Relaxed structures: Fm-3m Li2O(111) on F-43m CdTe(111)B

9 cells of Li2O(111) on 4 of CdTe(111)B, with [1-10] along [10-1]; the film is strained by −4.7% and −4.7% in the plane and +2.5% along its normal. The learned potential PET-MAD placed the film on the substrate, for up to three pairs of terminations. DFT then relaxed up to 6 Å on each side of the interface, with the rest of the substrate held and the rest of the film rigid, and the same atoms of each slab alone.

The interface (24 Cd, 126 Li, 63 O and 24 Te atoms), relaxed in r2SCAN+rVV10:
237
Lattice="9.2304 0 0 4.6152 7.9938 0 0 0 53.76" pbc="T T F"
Te 2.317 1.34 7.214
Te 6.928 1.641 7.188
Cd 11.536 4.221 7.166
Te 4.873 5.19 7.183
Te 8.969 5.186 7.179
Cd 9.428 7.893 7.165
Cd 13.668 7.9 7.165
Cd 6.924 1.347 10.012
Cd 4.63 5.322 10.008
Cd 9.219 5.322 10.005
Cd 2.31 1.333 10.058
Te 4.615 2.665 10.98
Te 9.23 2.665 10.98
Te 6.923 6.662 10.98
Te 11.538 6.662 10.98
Cd 4.615 2.665 13.806
Cd 9.23 2.665 13.806
Cd 6.923 6.662 13.806
Cd 11.538 6.662 13.806
Te 0 0 14.749
Te 4.615 0 14.749
Te 2.308 3.997 14.749
Te 6.923 3.997 14.749
Cd 0 0 17.575
Cd 4.615 0 17.575
Cd 2.308 3.997 17.575
Cd 6.923 3.997 17.575
Te 2.308 1.332 18.517
Te 6.923 1.332 18.517
Te 4.615 5.329 18.517
Te 9.23 5.329 18.517
Cd 2.308 1.332 21.343
Cd 6.923 1.332 21.343
Cd 4.615 5.329 21.343
Cd 9.23 5.329 21.343
Te 4.612 2.659 22.231
Te 6.924 6.66 22.24
Te 11.532 6.66 22.238
Te 9.226 2.657 22.333
Cd 4.613 2.498 25.024
Cd 7.042 6.696 25.04
Cd 11.401 6.707 25.036
Cd 9.228 2.585 25.15
Te 2.328 3.987 26.046
Te 6.886 3.982 26.054
Te 4.604 7.875 26.087
Te 9.218 7.974 26.256
Cd 4.601 5.229 27.268
Li 2.839 4.189 29.042
Li 6.358 4.189 29.044
Li 1.519 1.647 29.102
Li 4.598 1.598 29.097
Li 7.676 1.647 29.102
Li 9.213 4.313 29.103
Li 7.715 7.002 29.108
Li 10.71 7.002 29.106
Li 4.598 7.235 29.058
O 4.599 5.207 29.395
O 3.053 2.534 29.836
O 6.143 2.533 29.838
O 9.213 2.537 29.834
O 7.682 5.198 29.845
O 10.745 5.198 29.843
O 6.138 7.874 29.847
O 12.288 7.874 29.846
O 9.213 7.865 29.899
Li 4.598 3.435 30.383
Li 6.129 6.085 30.393
Li 12.297 6.085 30.393
Li 3.06 0.762 30.512
Li 6.135 0.761 30.512
Li 9.213 0.799 30.546
Li 7.705 3.407 30.54
Li 10.721 3.407 30.539
Li 9.213 6.089 30.514
Li 3.072 2.538 31.83
Li 6.123 2.537 31.83
Li 7.669 5.21 31.832
Li 10.757 5.21 31.832
Li 6.142 7.856 31.832
Li 12.283 7.856 31.832
Li 9.213 2.538 31.879
Li 9.213 7.865 31.851
Li 4.598 5.2 31.978
O 3.057 0.762 32.546
O 6.138 0.762 32.546
O 9.213 0.762 32.541
O 4.598 3.442 32.511
O 7.675 3.424 32.54
O 10.751 3.424 32.539
O 6.121 6.08 32.512
O 9.213 6.086 32.547
O 12.305 6.08 32.512
Li 1.528 1.644 33.212
Li 4.598 1.648 33.207
Li 7.667 1.644 33.212
Li 3.037 4.299 33.215
Li 6.159 4.299 33.215
Li 9.213 4.321 33.212
Li 4.598 7.003 33.215
Li 7.675 6.977 33.207
Li 10.751 6.977 33.207
Li 3.059 0.76 34.553
Li 6.136 0.76 34.553
Li 9.213 0.76 34.553
Li 4.598 3.424 34.553
Li 7.674 3.424 34.553
Li 10.751 3.424 34.553
Li 6.136 6.089 34.553
Li 9.213 6.089 34.553
Li 12.29 6.089 34.553
O 1.52 1.648 35.234
O 4.597 1.648 35.234
O 7.674 1.648 35.234
O 3.059 4.313 35.234
O 6.136 4.313 35.234
O 9.213 4.313 35.234
O 4.597 6.977 35.234
O 7.674 6.977 35.234
O 10.751 6.977 35.234
Li 3.059 2.536 35.917
Li 6.136 2.536 35.917
Li 9.213 2.536 35.917
Li 4.598 5.201 35.917
Li 7.675 5.201 35.917
Li 10.751 5.201 35.917
Li 6.136 7.865 35.917
Li 9.213 7.865 35.917
Li 12.29 7.865 35.917
Li 1.521 1.648 37.255
Li 4.598 1.648 37.255
Li 7.674 1.648 37.255
Li 3.059 4.313 37.255
Li 6.136 4.313 37.255
Li 9.213 4.313 37.255
Li 4.598 6.977 37.255
Li 7.674 6.977 37.255
Li 10.751 6.977 37.255
O 3.059 2.536 37.936
O 6.136 2.536 37.936
O 9.213 2.536 37.936
O 4.597 5.201 37.936
O 7.674 5.201 37.936
O 10.751 5.201 37.936
O 6.136 7.865 37.936
O 9.213 7.865 37.936
O 12.289 7.865 37.936
Li 3.059 0.76 38.619
Li 6.136 0.76 38.619
Li 9.213 0.76 38.619
Li 4.598 3.424 38.619
Li 7.675 3.424 38.619
Li 10.751 3.424 38.619
Li 6.136 6.089 38.619
Li 9.213 6.089 38.619
Li 12.29 6.089 38.619
Li 3.059 2.536 39.957
Li 6.136 2.536 39.957
Li 9.213 2.536 39.957
Li 4.598 5.201 39.957
Li 7.674 5.201 39.957
Li 10.751 5.201 39.957
Li 6.136 7.865 39.957
Li 9.213 7.865 39.957
Li 12.29 7.865 39.957
O 3.059 0.76 40.638
O 6.136 0.76 40.638
O 9.213 0.76 40.638
O 4.597 3.424 40.638
O 7.674 3.424 40.638
O 10.751 3.424 40.638
O 6.136 6.089 40.638
O 9.213 6.089 40.638
O 12.289 6.089 40.638
Li 1.521 1.648 41.321
Li 4.598 1.648 41.321
Li 7.675 1.648 41.321
Li 3.059 4.312 41.321
Li 6.136 4.312 41.321
Li 9.213 4.312 41.321
Li 4.598 6.977 41.321
Li 7.675 6.977 41.321
Li 10.751 6.977 41.321
Li 3.06 0.762 42.639
Li 6.137 0.762 42.639
Li 9.214 0.762 42.639
Li 4.598 3.426 42.639
Li 7.675 3.426 42.639
Li 10.752 3.426 42.639
Li 6.137 6.091 42.639
Li 9.214 6.091 42.639
Li 12.29 6.091 42.639
O 1.525 1.65 43.304
O 4.601 1.65 43.304
O 7.678 1.65 43.304
O 3.063 4.314 43.304
O 6.14 4.314 43.304
O 9.217 4.314 43.304
O 4.601 6.979 43.304
O 7.678 6.979 43.304
O 10.755 6.979 43.304
Li 3.06 2.539 43.988
Li 6.137 2.539 43.988
Li 9.214 2.539 43.988
Li 4.599 5.203 43.988
Li 7.676 5.203 43.988
Li 10.752 5.203 43.988
Li 6.137 7.868 43.988
Li 9.214 7.868 43.988
Li 12.291 7.868 43.988
Li 1.524 1.65 45.316
Li 4.601 1.65 45.316
Li 7.677 1.65 45.316
Li 3.062 4.315 45.316
Li 6.139 4.315 45.316
Li 9.216 4.315 45.316
Li 4.601 6.979 45.316
Li 7.677 6.979 45.316
Li 10.754 6.979 45.316
O 3.062 2.538 45.995
O 6.139 2.538 45.995
O 9.216 2.538 45.995
O 4.601 5.202 45.995
O 7.677 5.202 45.995
O 10.754 5.202 45.995
O 6.139 7.867 45.995
O 9.216 7.867 45.995
O 12.293 7.867 45.995
Li 3.062 0.762 46.662
Li 6.138 0.762 46.662
Li 9.215 0.762 46.662
Li 4.6 3.427 46.662
Li 7.677 3.427 46.662
Li 10.754 3.427 46.662
Li 6.138 6.092 46.662
Li 9.215 6.092 46.662
Li 12.292 6.092 46.662

The strained slab of Fm-3m Li2O(111) alone (126 Li and 63 O atoms), relaxed in r2SCAN+rVV10:
189
Lattice="9.2304 0 0 4.6152 7.9938 0 0 0 30.72" pbc="T T F"
Li 1.52 1.642 6.6
Li 4.597 1.642 6.6
Li 7.673 1.642 6.6
Li 3.058 4.307 6.6
Li 6.135 4.307 6.6
Li 9.212 4.307 6.6
Li 4.597 6.971 6.6
Li 7.673 6.971 6.6
Li 10.75 6.971 6.6
O 3.058 2.53 7.265
O 6.135 2.53 7.265
O 9.212 2.53 7.265
O 4.597 5.195 7.265
O 7.673 5.195 7.265
O 10.75 5.195 7.265
O 6.135 7.86 7.265
O 9.212 7.86 7.265
O 12.289 7.86 7.265
Li 3.058 0.754 7.948
Li 6.135 0.754 7.948
Li 9.212 0.754 7.948
Li 4.597 3.419 7.948
Li 7.673 3.418 7.948
Li 10.75 3.419 7.948
Li 6.135 6.083 7.948
Li 9.212 6.083 7.948
Li 12.289 6.083 7.947
Li 3.058 2.531 9.287
Li 6.135 2.531 9.287
Li 9.211 2.531 9.287
Li 4.596 5.195 9.287
Li 7.673 5.196 9.287
Li 10.75 5.196 9.287
Li 6.135 7.86 9.286
Li 9.211 7.86 9.287
Li 12.288 7.86 9.287
O 3.058 0.754 9.967
O 6.134 0.754 9.967
O 9.211 0.754 9.966
O 4.596 3.419 9.967
O 7.673 3.419 9.967
O 10.75 3.419 9.967
O 6.134 6.084 9.967
O 9.211 6.084 9.967
O 12.288 6.084 9.967
Li 1.519 1.643 10.647
Li 4.596 1.643 10.647
Li 7.673 1.643 10.647
Li 3.057 4.307 10.647
Li 6.134 4.307 10.647
Li 9.211 4.307 10.647
Li 4.596 6.972 10.647
Li 7.673 6.972 10.647
Li 10.749 6.972 10.647
Li 3.057 0.755 11.977
Li 6.134 0.755 11.977
Li 9.211 0.755 11.977
Li 4.596 3.42 11.977
Li 7.672 3.42 11.977
Li 10.749 3.42 11.977
Li 6.134 6.084 11.977
Li 9.211 6.084 11.977
Li 12.287 6.084 11.977
O 1.518 1.643 12.658
O 4.595 1.643 12.658
O 7.672 1.643 12.658
O 3.057 4.308 12.658
O 6.134 4.308 12.658
O 9.21 4.308 12.658
O 4.595 6.972 12.658
O 7.672 6.972 12.658
O 10.749 6.972 12.658
Li 3.057 2.531 13.341
Li 6.134 2.531 13.341
Li 9.211 2.531 13.341
Li 4.596 5.196 13.341
Li 7.673 5.196 13.341
Li 10.749 5.196 13.341
Li 6.134 7.86 13.341
Li 9.211 7.86 13.341
Li 12.288 7.86 13.341
Li 1.519 1.643 14.679
Li 4.596 1.643 14.679
Li 7.672 1.643 14.679
Li 3.057 4.308 14.679
Li 6.134 4.308 14.679
Li 9.211 4.308 14.679
Li 4.596 6.972 14.679
Li 7.672 6.972 14.679
Li 10.749 6.972 14.679
O 3.057 2.531 15.36
O 6.134 2.531 15.36
O 9.21 2.531 15.36
O 4.595 5.196 15.36
O 7.672 5.196 15.36
O 10.749 5.196 15.36
O 6.134 7.861 15.36
O 9.21 7.861 15.36
O 12.287 7.861 15.36
Li 3.057 0.755 16.043
Li 6.134 0.755 16.043
Li 9.211 0.755 16.043
Li 4.596 3.419 16.043
Li 7.673 3.419 16.043
Li 10.749 3.419 16.043
Li 6.134 6.084 16.043
Li 9.211 6.084 16.043
Li 12.288 6.084 16.043
Li 3.057 2.531 17.381
Li 6.134 2.531 17.381
Li 9.211 2.531 17.381
Li 4.596 5.196 17.381
Li 7.672 5.196 17.381
Li 10.749 5.196 17.381
Li 6.134 7.861 17.381
Li 9.211 7.861 17.381
Li 12.288 7.861 17.381
O 3.057 0.755 18.062
O 6.134 0.755 18.062
O 9.21 0.755 18.062
O 4.595 3.42 18.062
O 7.672 3.42 18.062
O 10.749 3.42 18.062
O 6.134 6.084 18.062
O 9.21 6.084 18.062
O 12.287 6.084 18.062
Li 1.519 1.643 18.745
Li 4.596 1.643 18.745
Li 7.673 1.643 18.745
Li 3.057 4.308 18.745
Li 6.134 4.308 18.745
Li 9.211 4.308 18.745
Li 4.596 6.972 18.745
Li 7.673 6.972 18.745
Li 10.749 6.972 18.745
Li 3.058 0.757 20.063
Li 6.135 0.757 20.063
Li 9.212 0.757 20.063
Li 4.596 3.421 20.063
Li 7.673 3.421 20.063
Li 10.75 3.421 20.063
Li 6.135 6.086 20.063
Li 9.211 6.086 20.063
Li 12.288 6.086 20.063
O 1.522 1.645 20.728
O 4.599 1.645 20.728
O 7.676 1.645 20.728
O 3.061 4.309 20.728
O 6.138 4.309 20.728
O 9.215 4.309 20.728
O 4.599 6.974 20.728
O 7.676 6.974 20.728
O 10.753 6.974 20.728
Li 3.058 2.534 21.412
Li 6.135 2.534 21.412
Li 9.212 2.534 21.412
Li 4.597 5.198 21.412
Li 7.673 5.198 21.412
Li 10.75 5.198 21.412
Li 6.135 7.863 21.412
Li 9.212 7.863 21.412
Li 12.289 7.863 21.412
Li 1.522 1.645 22.74
Li 4.598 1.645 22.74
Li 7.675 1.645 22.74
Li 3.06 4.31 22.74
Li 6.137 4.31 22.74
Li 9.214 4.31 22.74
Li 4.598 6.974 22.74
Li 7.675 6.974 22.74
Li 10.752 6.974 22.74
O 3.06 2.533 23.419
O 6.137 2.533 23.419
O 9.214 2.533 23.419
O 4.598 5.197 23.419
O 7.675 5.197 23.419
O 10.752 5.197 23.419
O 6.137 7.862 23.419
O 9.214 7.862 23.419
O 12.29 7.862 23.419
Li 3.059 0.758 24.086
Li 6.136 0.758 24.086
Li 9.213 0.758 24.086
Li 4.598 3.422 24.086
Li 7.675 3.422 24.086
Li 10.752 3.422 24.086
Li 6.136 6.087 24.086
Li 9.213 6.087 24.086
Li 12.29 6.087 24.086

The interface (24 Cd, 126 Li, 63 O and 24 Te atoms), relaxed in r2SCAN+rVV10:
237
Lattice="9.2304 0 0 4.6152 7.9938 0 0 0 56" pbc="T T F"
Te 2.314 3.997 6.873
Cd 2.31 1.56 8.561
Cd 4.422 5.212 8.568
Cd 9.438 5.22 8.569
Te 6.926 6.665 9.224
Cd 6.931 1.343 9.677
Te 4.593 2.676 9.887
Te 9.264 2.684 9.885
Te 11.545 6.642 9.884
Cd 4.615 2.665 12.657
Cd 9.23 2.665 12.657
Cd 6.923 6.662 12.657
Cd 11.538 6.662 12.657
Te 0 0 13.599
Te 4.615 0 13.599
Te 2.308 3.997 13.599
Te 6.923 3.997 13.599
Cd 0 0 16.425
Cd 4.615 0 16.425
Cd 2.308 3.997 16.425
Cd 6.923 3.997 16.425
Te 2.308 1.332 17.367
Te 6.923 1.332 17.367
Te 4.615 5.329 17.367
Te 9.23 5.329 17.367
Cd 2.308 1.332 20.193
Cd 6.923 1.332 20.193
Cd 4.615 5.329 20.193
Cd 9.23 5.329 20.193
Te 4.615 2.665 21.135
Te 9.23 2.665 21.135
Te 6.923 6.662 21.135
Te 11.538 6.662 21.135
Cd 9.18 2.725 23.949
Cd 6.896 6.676 23.948
Cd 11.52 6.692 23.945
Cd 4.598 2.711 23.951
Te 4.572 0.04 24.882
Te 9.22 0.055 24.878
Te 6.882 4.035 24.864
Te 11.503 4.013 24.909
Cd 11.443 4.672 27.641
Cd 9.671 7.753 27.629
Cd 13.233 7.78 27.603
Cd 6.825 4.085 27.67
Te 6.83 1.488 28.841
Te 4.587 5.386 28.857
Te 9.065 5.359 28.867
Li 7.654 6.594 31.649
Li 10.726 6.595 31.648
Li 1.489 1.269 31.656
Li 4.587 1.271 31.661
Li 7.642 1.263 31.661
Li 3.043 3.948 31.668
Li 6.103 3.933 31.691
Li 9.191 3.94 31.656
Li 4.564 6.588 31.658
O 3.034 2.158 32.315
O 9.188 2.158 32.332
O 7.646 4.821 32.343
O 6.111 7.486 32.324
O 9.188 7.489 32.341
O 12.262 7.482 32.347
O 6.107 2.161 32.369
O 4.573 4.818 32.385
O 10.73 4.822 32.351
Li 3.034 0.38 33.004
Li 6.111 0.375 33.023
Li 9.184 0.377 33.009
Li 4.566 3.042 33.034
Li 7.653 3.043 33.02
Li 10.726 3.047 33.01
Li 6.11 5.717 33.024
Li 9.19 5.712 33.017
Li 12.261 5.713 33.033
Li 3.03 2.156 34.366
Li 6.111 2.157 34.369
Li 9.188 2.156 34.362
Li 4.572 4.823 34.372
Li 7.648 4.822 34.366
Li 10.725 4.822 34.366
Li 6.11 7.49 34.363
Li 9.186 7.488 34.364
Li 12.264 7.488 34.368
O 3.031 0.383 35.044
O 9.187 0.382 35.047
O 10.725 3.044 35.046
O 9.186 5.711 35.049
O 6.109 0.381 35.053
O 4.568 3.043 35.055
O 7.65 3.046 35.05
O 6.112 5.713 35.052
O 12.262 5.712 35.058
Li 1.493 1.269 35.729
Li 4.57 1.268 35.73
Li 7.649 1.27 35.729
Li 3.031 3.934 35.73
Li 6.11 3.934 35.729
Li 9.187 3.934 35.728
Li 4.571 6.6 35.73
Li 7.648 6.6 35.728
Li 10.723 6.599 35.73
Li 3.033 0.381 37.071
Li 6.109 0.381 37.071
Li 9.186 0.381 37.071
Li 4.571 3.046 37.071
Li 7.648 3.046 37.071
Li 10.725 3.046 37.071
Li 6.109 5.711 37.071
Li 9.186 5.711 37.071
Li 12.263 5.711 37.071
O 1.494 1.27 37.753
O 4.571 1.27 37.753
O 7.647 1.27 37.753
O 3.032 3.934 37.753
O 6.109 3.934 37.753
O 9.186 3.934 37.753
O 4.571 6.599 37.753
O 7.647 6.599 37.753
O 10.724 6.599 37.753
Li 3.033 2.158 38.436
Li 6.11 2.158 38.436
Li 9.186 2.158 38.436
Li 4.571 4.822 38.436
Li 7.648 4.822 38.436
Li 10.725 4.822 38.436
Li 6.11 7.487 38.436
Li 9.186 7.487 38.436
Li 12.263 7.487 38.436
Li 1.494 1.27 39.773
Li 4.571 1.27 39.773
Li 7.648 1.27 39.773
Li 3.033 3.934 39.773
Li 6.109 3.934 39.773
Li 9.186 3.934 39.773
Li 4.571 6.599 39.773
Li 7.648 6.599 39.773
Li 10.725 6.599 39.773
O 3.032 2.158 40.455
O 6.109 2.158 40.455
O 9.186 2.158 40.455
O 4.571 4.823 40.455
O 7.647 4.823 40.455
O 10.724 4.823 40.455
O 6.109 7.487 40.455
O 9.186 7.487 40.455
O 12.263 7.487 40.455
Li 3.033 0.381 41.138
Li 6.11 0.381 41.138
Li 9.186 0.381 41.138
Li 4.571 3.046 41.138
Li 7.648 3.046 41.138
Li 10.725 3.046 41.138
Li 6.11 5.711 41.138
Li 9.186 5.711 41.138
Li 12.263 5.711 41.138
Li 3.033 2.158 42.475
Li 6.109 2.158 42.475
Li 9.186 2.158 42.475
Li 4.571 4.822 42.475
Li 7.648 4.822 42.475
Li 10.725 4.822 42.475
Li 6.109 7.487 42.475
Li 9.186 7.487 42.475
Li 12.263 7.487 42.475
O 3.032 0.382 43.157
O 6.109 0.382 43.157
O 9.186 0.382 43.157
O 4.571 3.046 43.157
O 7.647 3.046 43.157
O 10.724 3.046 43.157
O 6.109 5.711 43.157
O 9.186 5.711 43.157
O 12.263 5.711 43.157
Li 1.494 1.27 43.84
Li 4.571 1.27 43.84
Li 7.648 1.27 43.84
Li 3.033 3.934 43.84
Li 6.11 3.934 43.84
Li 9.186 3.934 43.84
Li 4.571 6.599 43.84
Li 7.648 6.599 43.84
Li 10.725 6.599 43.84
Li 3.033 0.383 45.158
Li 6.11 0.383 45.158
Li 9.187 0.383 45.158
Li 4.572 3.048 45.158
Li 7.649 3.048 45.158
Li 10.725 3.048 45.158
Li 6.11 5.713 45.158
Li 9.187 5.713 45.158
Li 12.264 5.713 45.158
O 1.498 1.271 45.823
O 4.575 1.271 45.823
O 7.652 1.271 45.823
O 3.037 3.936 45.823
O 6.113 3.936 45.823
O 9.19 3.936 45.823
O 4.575 6.601 45.823
O 7.652 6.601 45.823
O 10.729 6.601 45.823
Li 3.034 2.16 46.507
Li 6.111 2.16 46.507
Li 9.187 2.16 46.507
Li 4.572 4.825 46.507
Li 7.649 4.825 46.507
Li 10.726 4.825 46.507
Li 6.111 7.489 46.507
Li 9.187 7.489 46.507
Li 12.264 7.489 46.507
Li 1.497 1.272 47.834
Li 4.574 1.272 47.834
Li 7.651 1.272 47.834
Li 3.036 3.936 47.834
Li 6.112 3.936 47.834
Li 9.189 3.936 47.834
Li 4.574 6.601 47.834
Li 7.651 6.601 47.834
Li 10.728 6.601 47.834
O 3.036 2.159 48.514
O 6.112 2.159 48.514
O 9.189 2.159 48.514
O 4.574 4.824 48.514
O 7.651 4.824 48.514
O 10.728 4.824 48.514
O 6.112 7.488 48.514
O 9.189 7.488 48.514
O 12.266 7.488 48.514
Li 3.035 0.384 49.18
Li 6.112 0.384 49.18
Li 9.189 0.384 49.18
Li 4.573 3.049 49.18
Li 7.65 3.049 49.18
Li 10.727 3.049 49.18
Li 6.112 5.713 49.18
Li 9.189 5.713 49.18
Li 12.265 5.713 49.18
